Relaxed structures from a DFT study of the L12 Al3Sc(111) / 15 O atoms per nm² / L12 Al3Sc(111) junction

They can include metastable forms and reference structures, such as a clean host or a free molecule. Learned potentials proposed many of the starting structures, and made any amorphous part.

The stack (Al90O13Sc30), relaxed in r2SCAN under constraints:
133
Lattice="10.0101 0 0 -5.005 8.669 0 0 0 37" pbc="T T F"
Al 1.668 0 6.5
Sc 6.673 0 6.5
Al -0.834 1.445 6.5
Al 4.171 1.445 6.5
Sc 1.668 2.89 6.5
Al 6.673 2.89 6.5
Al -0.834 4.335 6.5
Al 4.171 4.335 6.5
Sc -3.337 5.779 6.5
Al 1.668 5.779 6.5
Al -0.834 7.224 6.5
Al 4.171 7.224 6.5
Sc 3.337 0 8.859
Al 8.342 0 8.859
Al 0.834 1.445 8.859
Al 5.839 1.445 8.859
Sc -1.668 2.89 8.859
Al 3.337 2.89 8.859
Al 0.834 4.335 8.859
Al 5.839 4.335 8.859
Al -1.668 5.779 8.859
Sc 3.337 5.779 8.859
Al -4.171 7.224 8.859
Al 0.834 7.224 8.859
Sc 0 0.001 11.22
Al 4.995 0 11.244
Al 2.507 1.436 11.245
Al 7.512 1.454 11.245
Al -0.01 2.889 11.244
Sc 5.005 2.889 11.22
Al 2.506 4.344 11.244
Al 7.514 4.322 11.24
Sc -0.001 5.779 11.22
Al 4.994 5.779 11.238
Al -2.496 7.236 11.24
Al 2.506 7.214 11.244
Al 1.692 0.001 13.617
Sc 6.672 0 13.62
Al 4.158 1.426 13.622
Al 9.163 1.464 13.622
Sc 1.667 2.89 13.62
Al 6.697 2.889 13.617
Al -0.845 4.313 13.616
Al 4.158 4.355 13.609
Sc -3.331 5.779 13.597
Al 1.692 5.779 13.62
Al -0.845 7.246 13.616
Al 4.158 7.203 13.61
Al 5.872 1.363 16.046
Al 0.867 1.527 16.046
Al 3.234 2.897 16.046
Al 0.87 4.26 16.044
Al 5.869 4.412 16.007
Al -1.773 5.779 16.022
Al 5.869 7.147 16.007
Al 0.87 7.299 16.044
Al 3.234 8.662 16.046
O 4.995 2.893 16.574
O -0.018 5.779 16.569
O 4.995 8.666 16.574
O 5.121 5.779 17.036
O 7.415 1.3 17.134
O 2.41 1.59 17.134
O 0.143 2.896 17.126
O 2.416 4.214 17.128
O 7.405 4.474 17.116
O -2.605 7.084 17.116
O 2.416 7.345 17.128
O 0.143 8.663 17.126
Sc 8.323 2.893 18.031
Sc -1.687 8.666 18.031
Sc 3.332 5.779 18.059
Sc -3.32 5.779 18.746
Sc 6.66 0.003 18.788
Sc 1.655 2.886 18.788
O 4.802 5.78 19.649
Al 1.643 0.086 20.438
Al 9.182 1.396 20.387
Al 4.177 1.494 20.387
Al 6.647 2.804 20.438
Al -0.859 4.379 20.399
Al 1.555 5.779 20.44
Al -0.859 7.18 20.399
Al 4.045 4.25 20.509
Al 4.045 7.309 20.509
Al 7.49 1.412 22.709
Al 2.485 1.478 22.709
Al -0.032 2.891 22.713
Al 7.467 4.329 22.708
Al -2.543 7.229 22.708
Al -0.032 8.668 22.713
Al 2.463 4.361 22.778
Al 2.463 7.197 22.778
Sc 4.991 2.893 22.858
Sc -0.056 5.779 22.86
Al 4.975 5.779 22.85
Sc 4.991 8.666 22.858
Sc 3.304 0.006 25.169
Al 5.812 1.439 25.168
Al 0.807 1.451 25.168
Al 3.305 2.892 25.175
Sc 8.309 2.884 25.169
Al 0.796 4.334 25.173
Al 5.811 4.331 25.184
Al -1.709 5.779 25.169
Sc 3.299 5.779 25.214
Al 0.796 7.225 25.173
Al 5.811 7.227 25.184
Al 3.305 8.667 25.175
Al 1.638 0 27.548
Sc 6.643 0 27.548
Al 4.14 1.445 27.548
Al 9.145 1.445 27.548
Sc 1.638 2.89 27.548
Al 6.643 2.89 27.548
Al -0.865 4.335 27.548
Al 4.14 4.335 27.548
Al 1.638 5.779 27.548
Sc 6.643 5.779 27.548
Al -0.865 7.224 27.548
Al 4.14 7.224 27.548
Al 4.974 0 29.907
Sc 9.979 0 29.907
Al 2.472 1.445 29.907
Al 7.477 1.445 29.907
Al -0.031 2.89 29.907
Sc 4.974 2.89 29.907
Al 2.472 4.335 29.907
Al 7.477 4.335 29.907
Sc -0.031 5.779 29.907
Al 4.974 5.779 29.907
Al -2.533 7.224 29.907
Al 2.472 7.224 29.907

The stack (Al90O13Sc30), relaxed in r2SCAN under constraints:
133
Lattice="10.0101 0 0 -5.005 8.669 0 0 0 37" pbc="T T F"
Al 1.668 0 6.5
Sc 6.673 0 6.5
Al -0.834 1.445 6.5
Al 4.171 1.445 6.5
Sc 1.668 2.89 6.5
Al 6.673 2.89 6.5
Al -0.834 4.335 6.5
Al 4.171 4.335 6.5
Sc -3.337 5.779 6.5
Al 1.668 5.779 6.5
Al -0.834 7.224 6.5
Al 4.171 7.224 6.5
Sc 3.337 0 8.859
Al 8.342 0 8.859
Al 0.834 1.445 8.859
Al 5.839 1.445 8.859
Sc -1.668 2.89 8.859
Al 3.337 2.89 8.859
Al 0.834 4.335 8.859
Al 5.839 4.335 8.859
Al -1.668 5.779 8.859
Sc 3.337 5.779 8.859
Al -4.171 7.224 8.859
Al 0.834 7.224 8.859
Al 5.004 0.002 11.232
Al 2.495 1.444 11.234
Al 7.51 1.442 11.223
Al -0.01 2.89 11.238
Sc 4.998 2.89 11.193
Al -2.5 4.338 11.223
Al 2.495 4.335 11.234
Sc -0.002 5.785 11.238
Al 5.004 5.777 11.232
Al -2.499 7.23 11.239
Al 2.506 7.218 11.239
Sc 5.003 8.663 11.238
Sc 6.689 0.003 13.549
Sc 1.643 2.89 13.547
Sc -3.321 5.776 13.549
Al 4.162 1.472 13.629
Al 6.674 2.89 13.557
Al 4.162 4.308 13.629
Al 1.667 0.001 13.694
Al 9.166 1.44 13.699
Al -0.844 4.34 13.699
Al 1.667 5.778 13.694
Al 4.184 7.191 13.698
Al -0.821 7.257 13.698
Al 5.744 1.36 15.898
Al 5.744 4.419 15.898
Al 0.84 1.489 16.008
Al 3.254 2.89 15.967
Al 0.84 4.29 16.008
Al -1.664 5.865 15.969
Al -4.135 7.175 16.019
Al 0.87 7.273 16.019
Al 3.341 8.583 15.969
O 6.501 2.89 16.757
Sc 3.353 5.783 17.619
Sc -1.651 8.665 17.619
Sc -1.621 2.889 17.661
Sc 5.031 2.889 18.348
Sc 0.012 0.003 18.376
Sc 0.011 5.776 18.376
O 1.842 0.006 19.281
O 4.115 1.324 19.279
O -0.906 1.584 19.29
O -0.906 4.195 19.29
O 4.115 4.455 19.279
O 1.842 5.773 19.281
O 4.109 7.079 19.273
O -0.896 7.369 19.273
O 6.82 2.889 19.37
O 6.694 0.003 19.833
O 1.68 2.889 19.838
O -3.316 5.776 19.833
Al 4.933 0.007 20.361
Al 2.568 1.37 20.363
Al 7.568 1.522 20.399
Al -0.074 2.889 20.385
Al -2.442 4.257 20.399
Al 2.568 4.409 20.362
Al 4.933 5.772 20.361
Al 2.566 7.142 20.361
Al -2.44 7.306 20.361
Sc 3.366 0 22.787
Al 0.854 1.423 22.791
Al 5.857 1.465 22.797
Sc -1.632 2.889 22.81
Al 3.391 2.889 22.787
Al 5.857 4.313 22.797
Al 0.854 4.356 22.791
Al -1.614 5.78 22.79
Sc 3.366 5.779 22.787
Al -4.153 7.243 22.785
Al 0.852 7.205 22.785
Al 3.391 8.668 22.79
Al 1.689 -0.001 25.163
Sc 6.703 -0.001 25.187
Al -0.798 1.432 25.167
Al 4.205 1.454 25.162
Sc 1.698 2.889 25.187
Al 6.693 2.889 25.169
Al -0.798 4.346 25.167
Al 4.205 4.324 25.162
Sc -3.307 5.78 25.187
Al 1.689 5.78 25.163
Al -0.799 7.215 25.162
Al 4.206 7.233 25.162
Sc 0.03 0 27.548
Al 5.036 0 27.548
Al 2.533 1.445 27.548
Al 7.538 1.445 27.548
Al 0.03 2.889 27.548
Sc 5.036 2.889 27.548
Al -2.472 4.334 27.548
Al 2.533 4.334 27.548
Sc 0.03 5.779 27.548
Al 5.036 5.779 27.548
Al -2.472 7.224 27.548
Al 2.533 7.224 27.548
Sc 3.367 0 29.907
Al 8.372 0 29.907
Al 0.865 1.445 29.907
Al 5.87 1.445 29.907
Sc -1.638 2.889 29.907
Al 3.367 2.889 29.907
Al 0.865 4.334 29.907
Al 5.87 4.334 29.907
Al -1.638 5.779 29.907
Sc 3.367 5.779 29.907
Al -4.14 7.224 29.907
Al 0.865 7.224 29.907

The stack (Al90O13Sc30), relaxed in r2SCAN under constraints:
133
Lattice="10.0101 0 0 -5.005 8.669 0 0 0 37" pbc="T T F"
Al 1.668 0 6.5
Sc 6.673 0 6.5
Al -0.834 1.445 6.5
Al 4.171 1.445 6.5
Sc 1.668 2.89 6.5
Al 6.673 2.89 6.5
Al -0.834 4.335 6.5
Al 4.171 4.335 6.5
Sc -3.337 5.779 6.5
Al 1.668 5.779 6.5
Al -0.834 7.224 6.5
Al 4.171 7.224 6.5
Sc 3.337 0 8.859
Al 8.342 0 8.859
Al 0.834 1.445 8.859
Al 5.839 1.445 8.859
Sc -1.668 2.89 8.859
Al 3.337 2.89 8.859
Al 0.834 4.335 8.859
Al 5.839 4.335 8.859
Al -1.668 5.779 8.859
Sc 3.337 5.779 8.859
Al -4.171 7.224 8.859
Al 0.834 7.224 8.859
Sc 0.01 0.001 11.216
Al 4.992 0.005 11.227
Al 2.504 1.447 11.23
Al 7.516 1.452 11.224
Al 0 2.896 11.232
Sc 5.005 2.888 11.245
Al 2.503 4.336 11.234
Al 7.501 4.338 11.232
Sc -0.007 5.792 11.23
Al 5.002 5.777 11.239
Al -2.499 7.229 11.238
Al 2.503 7.226 11.218
Sc 6.649 0.008 13.512
Al 9.169 1.434 13.644
Sc 1.687 2.867 13.555
Al -0.823 4.292 13.614
Sc -3.327 5.8 13.57
Al 1.695 5.763 13.63
Al 4.131 7.228 13.609
Al -3.365 8.663 13.646
Al 4.192 1.46 13.676
Al 6.7 2.903 13.684
Al 4.175 4.343 13.713
Al -0.8 7.153 13.702
Al 8.302 0.073 15.942
Al 0.779 1.503 15.943
Al 1.089 7.192 15.905
Al 5.584 7.167 15.871
Al 5.902 1.42 15.973
Al 3.29 2.937 16.024
Al 0.834 4.319 15.958
Al 5.857 4.316 16.013
Al -1.766 5.555 16.008
Sc -1.681 8.539 16.122
O -1.775 6.764 17.436
Sc 8.339 2.863 17.619
Sc 3.406 5.725 17.645
Sc 0.001 0.029 18.322
Sc 0.096 5.862 18.327
Sc 4.993 2.764 18.428
Al -2.352 7.116 19.093
O -0.875 4.233 19.213
O -0.85 1.602 19.269
O 6.87 2.857 19.276
O 4.156 4.437 19.288
O 1.903 5.771 19.281
O 4.172 7.071 19.255
O -3.199 8.641 19.277
O 4.188 1.321 19.58
O -3.288 5.732 19.705
O -0.693 7.204 19.689
O 1.721 2.883 19.821
O 1.784 8.66 19.862
Al 2.523 1.307 20.299
Al -0.042 2.945 20.324
Al -2.404 4.253 20.338
Al 5.003 5.77 20.348
Al 7.636 1.53 20.377
Al 2.612 4.399 20.367
Al 2.647 7.126 20.365
Al 0.048 8.641 20.433
Al 0.921 1.4 22.765
Al 5.905 1.459 22.829
Sc -1.584 2.899 22.783
Al 3.45 2.89 22.827
Al 5.911 4.315 22.759
Al 0.893 4.37 22.77
Al -1.579 5.807 22.814
Sc 3.423 5.779 22.793
Al -4.07 7.235 22.797
Al 0.883 7.21 22.837
Al 3.454 8.665 22.797
Sc 3.417 0.023 22.935
Sc 6.759 -0.001 25.21
Al -0.752 1.442 25.179
Al 4.263 1.461 25.218
Sc 1.745 2.885 25.188
Al 6.752 2.889 25.182
Al -0.749 4.347 25.166
Al 4.253 4.326 25.181
Sc -3.261 5.769 25.222
Al 1.747 5.778 25.184
Al -0.751 7.213 25.212
Al 4.26 7.229 25.173
Al -3.274 8.665 25.202
Sc 0.084 0.001 27.571
Al 5.089 0.001 27.571
Al 2.586 1.446 27.571
Al 7.591 1.446 27.571
Al 0.084 2.891 27.571
Sc 5.089 2.891 27.571
Al -2.419 4.335 27.571
Al 2.586 4.335 27.571
Sc 0.084 5.78 27.571
Al 5.089 5.78 27.571
Al -2.419 7.225 27.571
Al 2.586 7.225 27.571
Sc 3.42 0.001 29.931
Al 8.425 0.001 29.931
Al 0.918 1.446 29.931
Al 5.923 1.446 29.931
Sc -1.585 2.891 29.931
Al 3.42 2.891 29.931
Al 0.918 4.335 29.931
Al 5.923 4.335 29.931
Al -1.585 5.78 29.931
Sc 3.42 5.78 29.931
Al -4.087 7.225 29.931
Al 0.918 7.225 29.931

The stack (Al90O13Sc30), relaxed in r2SCAN under constraints:
133
Lattice="10.0101 0 0 -5.005 8.669 0 0 0 37" pbc="T T F"
Al 1.668 0 6.5
Sc 6.673 0 6.5
Al -0.834 1.445 6.5
Al 4.171 1.445 6.5
Sc 1.668 2.89 6.5
Al 6.673 2.89 6.5
Al -0.834 4.335 6.5
Al 4.171 4.335 6.5
Sc -3.337 5.779 6.5
Al 1.668 5.779 6.5
Al -0.834 7.224 6.5
Al 4.171 7.224 6.5
Sc 3.337 0 8.859
Al 8.342 0 8.859
Al 0.834 1.445 8.859
Al 5.839 1.445 8.859
Sc -1.668 2.89 8.859
Al 3.337 2.89 8.859
Al 0.834 4.335 8.859
Al 5.839 4.335 8.859
Al -1.668 5.779 8.859
Sc 3.337 5.779 8.859
Al -4.171 7.224 8.859
Al 0.834 7.224 8.859
Al 5 0.002 11.226
Al 2.497 1.44 11.23
Al 7.514 1.443 11.224
Al -0.009 2.892 11.241
Sc 4.994 2.883 11.201
Al -2.503 4.336 11.226
Al 2.494 4.337 11.235
Sc -0.005 5.79 11.243
Al 5.006 5.775 11.233
Al -2.499 7.233 11.233
Al 2.508 7.22 11.237
Sc -5.001 8.663 11.243
Sc 6.664 0.007 13.547
Al 6.687 2.902 13.548
Al 4.174 1.492 13.617
Sc 1.663 2.873 13.554
Al 4.17 4.329 13.63
Sc -3.303 5.801 13.561
Al 1.624 0.006 13.664
Al 9.153 1.448 13.68
Al -0.836 4.321 13.692
Al 1.672 5.77 13.689
Al -0.804 7.218 13.667
Al 4.169 7.192 13.697
Al 5.882 1.429 15.866
Al 5.75 4.428 15.912
Al 0.75 1.558 15.997
Al 3.271 3.022 15.969
Al 0.849 4.331 16.018
Al -1.642 5.777 15.964
Al 5.805 7.15 16.02
Al 0.934 7.237 16.009
Al 3.345 8.601 15.976
Sc 3.327 0.055 16.069
O 6.512 2.922 16.806
Sc -1.607 2.934 17.708
Sc 3.361 5.826 17.658
Sc 0.103 0.038 18.419
Sc 5.015 2.868 18.412
Sc -0.007 5.875 18.427
O -0.875 1.618 19.318
O -0.885 4.238 19.322
O 4.132 4.488 19.3
O 1.856 5.817 19.306
O 4.135 7.119 19.297
O 6.843 2.921 19.404
O 1.746 0.038 19.54
O 4.198 1.454 19.533
O -0.815 7.298 19.55
O 6.728 0.04 19.886
O 1.7 2.935 19.888
O -3.302 5.8 19.887
Al 4.962 0.042 20.39
Al 2.588 1.409 20.385
Al 7.603 1.557 20.431
Al -0.054 2.932 20.413
Al -2.423 4.286 20.434
Al 2.584 4.456 20.39
Al 4.948 5.804 20.386
Al 2.596 7.179 20.389
Al -2.424 7.335 20.389
Al 8.426 0.036 22.841
Al 5.878 4.346 22.849
Al 0.874 4.399 22.841
Sc 3.388 5.816 22.832
Sc 3.388 0.039 22.907
Al 0.887 1.462 22.865
Al 5.879 1.494 22.87
Sc -1.609 2.927 22.858
Al 3.409 2.92 22.859
Al -1.597 5.825 22.866
Al -4.12 7.278 22.858
Al 0.873 7.253 22.86
Al 1.712 0.037 25.24
Al -0.774 1.474 25.229
Al 4.229 1.492 25.24
Al 6.719 2.926 25.231
Al -0.776 4.382 25.229
Al 4.226 4.365 25.224
Al 1.715 5.819 25.224
Al -0.775 7.253 25.24
Al 4.23 7.267 25.224
Sc 6.732 0.037 25.26
Sc 1.72 2.931 25.259
Sc -3.285 5.814 25.261
Sc 0.053 0.037 27.617
Al 5.058 0.037 27.617
Al 2.556 1.482 27.617
Al 7.561 1.482 27.617
Al 0.053 2.927 27.617
Sc 5.058 2.927 27.617
Al -2.449 4.372 27.617
Al 2.556 4.372 27.617
Sc 0.053 5.817 27.617
Al 5.058 5.817 27.617
Al -2.449 7.262 27.617
Al 2.556 7.262 27.617
Sc 3.39 0.037 29.977
Al 8.395 0.037 29.977
Al 0.888 1.482 29.977
Al 5.893 1.482 29.977
Sc -1.615 2.927 29.977
Al 3.39 2.927 29.977
Al 0.888 4.372 29.977
Al 5.893 4.372 29.977
Al -1.615 5.817 29.977
Sc 3.39 5.817 29.977
Al -4.117 7.262 29.977
Al 0.888 7.262 29.977

The stack (Al90O13Sc30), relaxed in r2SCAN under constraints:
133
Lattice="10.0101 0 0 -5.005 8.669 0 0 0 37" pbc="T T F"
Al 1.668 0 6.5
Sc 6.673 0 6.5
Al -0.834 1.445 6.5
Al 4.171 1.445 6.5
Sc 1.668 2.89 6.5
Al 6.673 2.89 6.5
Al -0.834 4.335 6.5
Al 4.171 4.335 6.5
Sc -3.337 5.779 6.5
Al 1.668 5.779 6.5
Al -0.834 7.224 6.5
Al 4.171 7.224 6.5
Sc 3.337 0 8.859
Al 8.342 0 8.859
Al 0.834 1.445 8.859
Al 5.839 1.445 8.859
Sc -1.668 2.89 8.859
Al 3.337 2.89 8.859
Al 0.834 4.335 8.859
Al 5.839 4.335 8.859
Al -1.668 5.779 8.859
Sc 3.337 5.779 8.859
Al -4.171 7.224 8.859
Al 0.834 7.224 8.859
Sc -0.003 0.005 11.227
Al 2.505 1.446 11.234
Al 7.508 1.446 11.227
Al -0.004 2.89 11.229
Sc 5.01 2.89 11.225
Al -2.502 4.333 11.227
Al 2.505 4.333 11.234
Sc -0.003 5.774 11.227
Al 5.002 5.783 11.234
Al -2.505 7.227 11.234
Al 2.5 7.221 11.234
Al -0.003 8.666 11.234
Sc 6.686 0.022 13.541
Sc 1.638 2.89 13.545
Sc -3.324 5.757 13.541
Al 6.628 2.89 13.643
Al 4.15 1.446 13.664
Al 9.196 1.405 13.65
Al 4.15 4.334 13.664
Al -0.814 4.374 13.65
Al 1.679 5.793 13.666
Al -0.828 7.24 13.665
Al 4.177 7.208 13.665
Al -3.326 8.656 13.666
Al 0.917 1.432 15.967
Al 5.772 1.371 15.95
Al 3.304 2.89 15.978
Sc 8.33 2.89 16.046
Al 0.917 4.347 15.967
Al 5.772 4.408 15.951
Al -1.71 5.872 15.96
Al 0.843 7.249 15.966
Al 5.848 7.2 15.966
Al 3.296 8.576 15.96
Sc 3.334 0.004 17.581
Sc 3.334 5.775 17.581
Sc 9.966 0.041 18.349
Sc -0.044 5.738 18.349
Sc 5.107 2.889 18.356
O 1.822 0.037 19.221
O 4.143 1.292 19.23
O 4.143 4.487 19.23
O 1.822 5.742 19.221
O 4.062 7.103 19.236
O -0.943 7.345 19.236
O 9.137 1.464 19.546
O 6.751 2.89 19.516
O -0.873 4.315 19.546
O 1.776 2.889 19.711
O 6.641 5.828 19.782
O 1.635 8.62 19.782
Al 0.031 2.889 20.014
Al 2.625 1.37 20.308
Al 7.493 1.451 20.328
Al 7.493 4.328 20.328
Al 2.625 4.409 20.308
Al 4.896 5.827 20.331
Al 2.513 7.107 20.321
Al -2.492 7.341 20.321
Al -0.109 8.621 20.331
O 0.096 2.889 21.79
Al 0.754 7.172 22.742
Al 5.759 7.275 22.742
Sc 3.276 0.009 22.762
Al 8.286 0.003 22.797
Al 0.788 1.436 22.829
Al 5.755 1.473 22.804
Al 3.305 2.889 22.776
Al 0.788 4.343 22.829
Al 5.755 4.306 22.804
Al -1.725 5.776 22.797
Sc 3.276 5.77 22.762
Sc 8.232 2.889 22.891
Al 4.125 1.444 25.164
Al 9.14 1.434 25.163
Sc 1.639 2.889 25.219
Al 6.6 2.889 25.206
Al -0.87 4.345 25.163
Al 4.125 4.335 25.164
Al 1.634 5.784 25.192
Sc 6.617 5.787 25.175
Al -0.883 7.214 25.157
Al 4.122 7.234 25.157
Al -3.371 8.664 25.192
Sc 1.612 8.661 25.175
Al 4.954 0 27.554
Sc 9.959 0 27.554
Al 2.452 1.445 27.554
Al 7.457 1.445 27.554
Al -0.051 2.889 27.554
Sc 4.954 2.889 27.554
Al 2.452 4.334 27.554
Al 7.457 4.334 27.554
Sc -0.051 5.779 27.554
Al 4.954 5.779 27.554
Al -2.554 7.224 27.554
Al 2.452 7.224 27.554
Sc 3.286 0 29.913
Al 8.291 0 29.913
Al 0.783 1.445 29.913
Al 5.788 1.445 29.913
Al 3.286 2.889 29.913
Sc 8.291 2.889 29.913
Al 0.783 4.334 29.913
Al 5.788 4.334 29.913
Al -1.719 5.779 29.913
Sc 3.286 5.779 29.913
Al 0.783 7.224 29.913
Al 5.788 7.224 29.913

The stack (Al90O13Sc30), relaxed in r2SCAN under constraints:
133
Lattice="10.0101 0 0 -5.005 8.669 0 0 0 37" pbc="T T F"
Al 1.668 0 6.5
Sc 6.673 0 6.5
Al -0.834 1.445 6.5
Al 4.171 1.445 6.5
Sc 1.668 2.89 6.5
Al 6.673 2.89 6.5
Al -0.834 4.335 6.5
Al 4.171 4.335 6.5
Sc -3.337 5.779 6.5
Al 1.668 5.779 6.5
Al -0.834 7.224 6.5
Al 4.171 7.224 6.5
Sc 3.337 0 8.859
Al 8.342 0 8.859
Al 0.834 1.445 8.859
Al 5.839 1.445 8.859
Sc -1.668 2.89 8.859
Al 3.337 2.89 8.859
Al 0.834 4.335 8.859
Al 5.839 4.335 8.859
Al -1.668 5.779 8.859
Sc 3.337 5.779 8.859
Al -4.171 7.224 8.859
Al 0.834 7.224 8.859
Sc -0.004 0.006 11.176
Al 4.989 0 11.247
Al 7.503 1.446 11.235
Al 2.505 1.456 11.224
Al 0.002 2.895 11.235
Sc 5.005 2.892 11.246
Al -2.498 4.326 11.247
Al 2.51 4.349 11.248
Sc -0.002 5.778 11.247
Al 5.007 5.778 11.225
Al -2.501 7.222 11.227
Al 2.493 7.228 11.224
Al 1.662 0.018 13.532
Al 4.157 7.238 13.533
Al 9.194 1.412 13.61
Sc 1.689 2.908 13.563
Sc -3.337 5.778 13.575
Sc 1.643 8.659 13.562
Al 4.157 1.446 13.711
Al 6.683 2.869 13.712
Al -0.823 4.316 13.716
Al 4.188 4.359 13.704
Al 1.673 5.792 13.715
Al -0.865 7.221 13.702
Al -4.151 7.192 15.818
Al 8.261 0.135 15.912
Al 0.756 1.584 15.911
Al 3.341 2.989 15.994
Al 0.863 4.314 16.049
Al 5.902 4.306 16.003
Al -1.681 5.712 16.009
Al 0.743 7.27 15.994
Al 5.84 1.406 16.05
O 1.481 0.02 16.769
O 4.248 7.394 16.768
Sc 3.361 0.006 17.705
Sc -1.667 2.885 17.663
Sc 3.316 5.76 17.706
Sc 5.007 2.904 18.418
Sc -0.016 5.784 18.418
Sc -4.997 8.654 18.371
O 4.086 1.313 19.33
O -0.896 1.55 19.324
O 6.847 2.874 19.298
O -0.909 4.176 19.299
O 4.08 4.488 19.308
O 1.824 5.787 19.329
O -0.923 7.379 19.31
O 1.802 -0.001 19.373
O 4.103 7.107 19.373
O 1.674 2.885 19.88
O 1.67 8.662 19.88
Al 2.543 1.354 20.43
Al 7.56 1.522 20.396
Al -0.094 2.883 20.396
Al 7.532 4.29 20.414
Al 2.553 4.414 20.415
Al 4.964 5.781 20.448
Al 2.56 7.144 20.43
Al -2.484 7.261 20.449
Al -0.095 8.664 20.415
Al 5.821 4.276 22.746
Al -1.608 5.767 22.747
Al 0.83 1.416 22.826
Al 5.84 1.45 22.821
Sc -1.657 2.869 22.83
Al 3.363 2.876 22.826
Al 0.83 4.337 22.82
Sc 3.329 5.763 22.847
Al 0.832 7.194 22.824
Al -4.19 7.259 22.766
Sc -1.651 8.668 22.848
Al 3.363 8.659 22.828
Al 4.185 1.444 25.194
Al 9.188 1.423 25.191
Sc 1.675 2.877 25.212
Al 6.669 2.877 25.185
Al -0.821 4.333 25.184
Al 4.184 4.31 25.188
Sc -3.329 5.765 25.159
Al 1.662 5.766 25.195
Al -0.821 7.199 25.188
Al 4.184 7.223 25.189
Al -3.342 8.656 25.191
Sc 1.674 8.656 25.212
Al 2.51 1.432 27.567
Al 7.515 1.432 27.567
Al 0.008 2.877 27.567
Sc 5.013 2.877 27.567
Al -2.495 4.322 27.567
Al 2.51 4.322 27.567
Sc 0.008 5.767 27.567
Al 5.013 5.767 27.567
Al -2.495 7.212 27.567
Al 2.51 7.212 27.567
Sc -4.997 8.656 27.567
Al 0.008 8.656 27.567
Al 0.842 1.432 29.926
Al 5.847 1.432 29.926
Sc -1.661 2.877 29.926
Al 3.344 2.877 29.926
Al 0.842 4.322 29.926
Al 5.847 4.322 29.926
Al -1.661 5.767 29.926
Sc 3.344 5.767 29.926
Al -4.163 7.212 29.926
Al 0.842 7.212 29.926
Sc -1.661 8.656 29.926
Al 3.344 8.656 29.926

The stack (Al90O13Sc30), relaxed in r2SCAN under constraints:
133
Lattice="10.0101 0 0 -5.005 8.669 0 0 0 37" pbc="T T F"
Al 1.668 0 6.5
Sc 6.673 0 6.5
Al -0.834 1.445 6.5
Al 4.171 1.445 6.5
Sc 1.668 2.89 6.5
Al 6.673 2.89 6.5
Al -0.834 4.335 6.5
Al 4.171 4.335 6.5
Sc -3.337 5.779 6.5
Al 1.668 5.779 6.5
Al -0.834 7.224 6.5
Al 4.171 7.224 6.5
Sc 3.337 0 8.859
Al 8.342 0 8.859
Al 0.834 1.445 8.859
Al 5.839 1.445 8.859
Sc -1.668 2.89 8.859
Al 3.337 2.89 8.859
Al 0.834 4.335 8.859
Al 5.839 4.335 8.859
Al -1.668 5.779 8.859
Sc 3.337 5.779 8.859
Al -4.171 7.224 8.859
Al 0.834 7.224 8.859
Sc -0.002 0.004 11.222
Al 5 0.001 11.222
Al 2.506 1.444 11.234
Al 7.513 1.455 11.23
Al -0.001 2.892 11.238
Sc 5.008 2.891 11.222
Al -2.501 4.336 11.239
Al 2.508 4.337 11.235
Sc 0.001 5.784 11.229
Al 5.001 5.782 11.233
Al -2.504 7.23 11.234
Al 2.504 7.222 11.222
Sc 1.677 2.889 13.547
Sc 6.666 5.788 13.548
Sc 1.659 8.658 13.517
Al 4.161 1.437 13.638
Al 4.164 7.214 13.639
Al 1.659 0.001 13.682
Al 9.172 1.433 13.683
Al 6.663 2.884 13.682
Al -0.836 4.337 13.686
Al 4.173 4.329 13.682
Al 1.677 5.774 13.671
Al -0.844 7.229 13.674
Al 0.844 7.248 15.927
Al 8.295 0.012 15.973
Al 5.856 1.414 15.964
Al 0.905 1.481 15.981
Al 3.31 2.934 16.009
Al 0.849 4.33 15.968
Al 5.823 4.426 15.982
Al -1.687 5.798 15.972
Al -4.132 7.228 16.006
O 7.448 1.37 16.898
Sc 3.363 0.037 17.61
Sc -1.628 2.963 17.627
Sc 3.351 5.827 17.608
Sc 0.07 0.042 18.372
Sc 5.002 2.975 18.371
Sc 0.025 5.83 18.352
O 1.868 0.059 19.278
O 4.128 1.362 19.258
O -0.863 1.639 19.269
O 6.85 2.966 19.27
O -0.875 4.269 19.295
O 4.118 4.539 19.28
O 1.853 5.838 19.256
O 4.117 7.148 19.26
O -0.879 7.417 19.256
O 6.705 0.059 19.809
O 1.705 2.95 19.825
O -3.307 5.844 19.825
Al 4.949 0.057 20.345
Al 7.585 1.585 20.327
Al 2.576 7.206 20.345
Al 2.59 1.429 20.354
Al -0.056 2.944 20.358
Al -2.431 4.316 20.359
Al 2.57 4.48 20.359
Al 4.944 5.849 20.355
Al -2.415 7.358 20.359
Sc 3.372 0.058 22.773
Al 8.397 0.06 22.767
Al 0.855 1.482 22.771
Al 5.861 1.524 22.765
Sc -1.638 2.945 22.776
Al 3.394 2.949 22.772
Al 0.852 4.412 22.772
Al 5.858 4.373 22.771
Al -1.613 5.836 22.774
Sc 3.366 5.841 22.773
Al -4.151 7.305 22.77
Al 0.854 7.261 22.766
Al 1.691 0.059 25.145
Al -0.798 1.492 25.143
Al 4.209 1.514 25.142
Al 6.695 2.948 25.145
Al -0.798 4.402 25.144
Al 4.207 4.383 25.143
Al 1.69 5.838 25.144
Al -0.797 7.272 25.142
Al 4.207 7.294 25.142
Sc 6.704 0.058 25.165
Sc 1.7 2.948 25.167
Sc -3.306 5.838 25.167
Sc 0.032 0.058 27.527
Al 5.037 0.058 27.527
Al 2.535 1.503 27.527
Al 7.54 1.503 27.527
Al 0.032 2.948 27.527
Sc 5.037 2.948 27.527
Al -2.47 4.393 27.527
Al 2.535 4.393 27.527
Sc 0.032 5.838 27.527
Al 5.037 5.838 27.527
Al -2.47 7.283 27.527
Al 2.535 7.283 27.527
Sc 3.369 0.058 29.886
Al 8.374 0.058 29.886
Al 0.866 1.503 29.886
Al 5.871 1.503 29.886
Sc -1.636 2.948 29.886
Al 3.369 2.948 29.886
Al 0.866 4.393 29.886
Al 5.871 4.393 29.886
Al -1.636 5.838 29.886
Sc 3.369 5.838 29.886
Al -4.139 7.283 29.886
Al 0.866 7.283 29.886
